Relaxed surfaces of PtSbP (P213)

Miller indices refer to the conventional cell with roughly a = 6.1 Å. A slab's termination, or an adsorbate's site, needn't be the most stable one. Unless it was free, the lattice is the bulk crystal's, which may come from another functional.

A (100) slab (8 P, 8 Pt and 8 Sb atoms), relaxed in r2SCAN:
24
Lattice="6.1186 0 0 0 6.1186 0 0 0 24.9065" pbc="T T F"
Sb 0.833 5.145 7.098
P 2.251 2.052 7.461
Pt 3.164 6.108 7.936
Pt 0.18 2.83 8.253
P 5.424 0.592 8.468
Sb 3.834 3.688 8.534
Sb 2.306 0.911 10.221
P 0.751 3.98 10.215
Pt 6.003 0.018 10.804
Pt 2.975 3.342 11.061
Sb 5.413 2.487 11.623
P 3.79 5.555 11.619
P 2.329 2.496 13.287
Sb 0.706 5.546 13.283
Pt 3.143 0.283 13.846
Pt 0.116 3.077 14.103
P 5.367 0.921 14.692
Sb 3.812 3.971 14.686
Sb 2.284 0.629 16.372
P 0.694 3.651 16.438
Pt 5.939 5.889 16.654
Pt 2.955 3.048 16.97
P 3.868 5.111 17.446
Sb 5.286 2.086 17.809

A (110) slab (12 P, 12 Pt and 12 Sb atoms), relaxed in r2SCAN:
36
Lattice="6.1186 0 0 0 8.653 0 0 0 27.144" pbc="T T F"
Sb 0.877 1.378 7.171
Sb 5.318 5.47 7.981
P 0.812 7.569 8.292
Pt 3.124 2.246 8.357
Pt 2.932 6.451 8.604
P 5.414 2.128 9.09
P 2.26 4.265 9.173
Pt 0.104 4.176 10.219
P 3.846 7.645 10.323
Pt 6.009 8.645 10.26
Sb 2.33 0.966 10.426
Sb 3.765 4.31 11.255
Sb 0.709 6.447 11.454
Sb 5.386 1.162 12.535
P 0.717 3.199 12.459
Pt 3.157 6.632 12.462
Pt 2.944 2.186 12.676
P 5.373 6.481 13.502
P 2.314 0.009 13.642
Pt 6.003 4.304 14.468
Sb 2.327 5.327 14.609
P 3.776 3.291 14.685
Pt 0.098 8.511 14.682
Sb 3.769 0.043 15.689
Sb 0.705 2.18 15.889
Sb 5.389 5.524 16.718
P 0.787 7.497 16.82
Pt 3.163 2.314 16.925
Pt 2.95 6.498 16.884
P 5.319 2.225 17.971
P 2.354 4.362 18.054
Pt 5.991 0.038 18.54
Pt 0.065 4.244 18.787
P 3.871 7.574 18.852
Sb 2.259 1.02 19.163
Sb 3.936 5.111 19.973

A (210) slab (16 P, 16 Pt and 16 Sb atoms), relaxed in r2SCAN:
48
Lattice="6.1186 0 0 0 13.6815 0 0 0 27.1679" pbc="T T F"
Sb 0.69 0.977 7.348
Pt 3.097 0.321 8.463
P 5.366 13.386 9.038
Sb 5.451 3.125 9.072
P 4.002 9.99 9.36
Pt 6.031 11.083 9.473
Sb 0.906 8.609 9.733
Sb 2.363 11.867 9.737
P 2.163 1.735 9.946
Pt 2.948 3.861 9.872
P 0.943 4.988 9.867
Pt 0.025 1.237 10.862
Pt 3.233 8.524 11.035
P 5.473 7.835 11.631
Sb 3.708 1.081 11.839
P 3.836 4.564 11.892
Sb 5.283 11.315 11.938
Pt 6.047 5.51 12.048
Pt 2.841 12.303 12.375
Sb 2.368 6.484 12.525
P 0.625 13.271 12.539
P 2.219 9.914 12.605
Sb 0.68 3.087 12.665
Pt 0.068 9.384 13.505
Pt 3.128 2.93 13.663
Sb 3.739 9.226 14.503
P 5.278 2.399 14.563
Sb 5.428 5.83 14.643
P 3.684 12.724 14.629
Pt 5.9 0.01 14.793
Pt 2.988 6.803 15.12
Sb 2.224 0.998 15.23
P 0.776 7.749 15.275
Sb 0.649 11.233 15.329
P 2.414 4.479 15.537
Pt 0.174 3.79 16.133
Pt 3.084 11.076 16.305
P 5.222 10.579 17.221
P 4.002 7.326 17.301
Pt 6.008 8.452 17.296
Sb 5.422 0.446 17.431
Sb 3.966 3.705 17.435
Pt 2.972 1.231 17.695
P 0.942 2.324 17.808
Sb 2.392 9.188 18.096
P 2.306 12.608 18.13
Pt 0.038 11.992 18.705
Sb 3.75 11.336 19.82

A (201) slab (16 P, 16 Pt and 16 Sb atoms), relaxed in r2SCAN:
48
Lattice="6.1186 0 0 0 13.6815 0 0 0 24.6498" pbc="T T F"
P 5.197 12.629 7.346
P 0.895 9.031 7.725
Sb 0.758 3.629 7.775
Sb 5.385 7.072 7.775
Pt 6.05 1.042 7.898
Pt 3.018 8.208 8.13
Sb 3.446 1.59 8.234
Sb 2.616 12.137 8.348
Pt 6.096 10.94 8.705
Pt 3.131 4.152 8.971
P 3.883 10.058 9.165
P 2.287 6.318 9.314
P 5.412 4.324 9.785
P 0.706 0.98 10.056
Pt 0.109 6.587 10.312
Pt 2.938 0.065 10.458
Sb 0.775 9.181 10.641
Sb 5.394 12.69 10.632
Sb 3.787 7.152 11.166
Sb 2.317 3.685 11.371
Pt 6.007 2.664 11.507
Pt 3.211 9.758 11.545
P 3.793 1.773 11.958
P 2.353 11.982 12.05
P 5.412 9.908 12.6
P 0.734 6.436 12.692
Pt 2.948 5.545 13.143
Pt 0.152 12.132 13.105
Sb 5.376 4.524 13.279
Sb 0.728 1.056 13.483
Sb 2.335 9.2 14.017
Sb 3.835 12.709 14.009
Pt 5.997 8.144 14.192
Pt 3.168 1.622 14.338
P 3.765 7.229 14.594
P 2.353 3.885 14.865
P 5.346 1.891 15.336
P 0.824 11.833 15.485
Pt 0.072 4.057 15.678
Pt 3.037 10.95 15.945
Sb 5.675 9.753 16.302
Sb 0.387 6.619 16.416
Pt 6.077 0.001 16.52
Pt 2.991 7.167 16.751
Sb 2.326 1.137 16.875
Sb 3.817 4.58 16.875
P 3.954 12.859 16.925
P 2.138 9.262 17.304
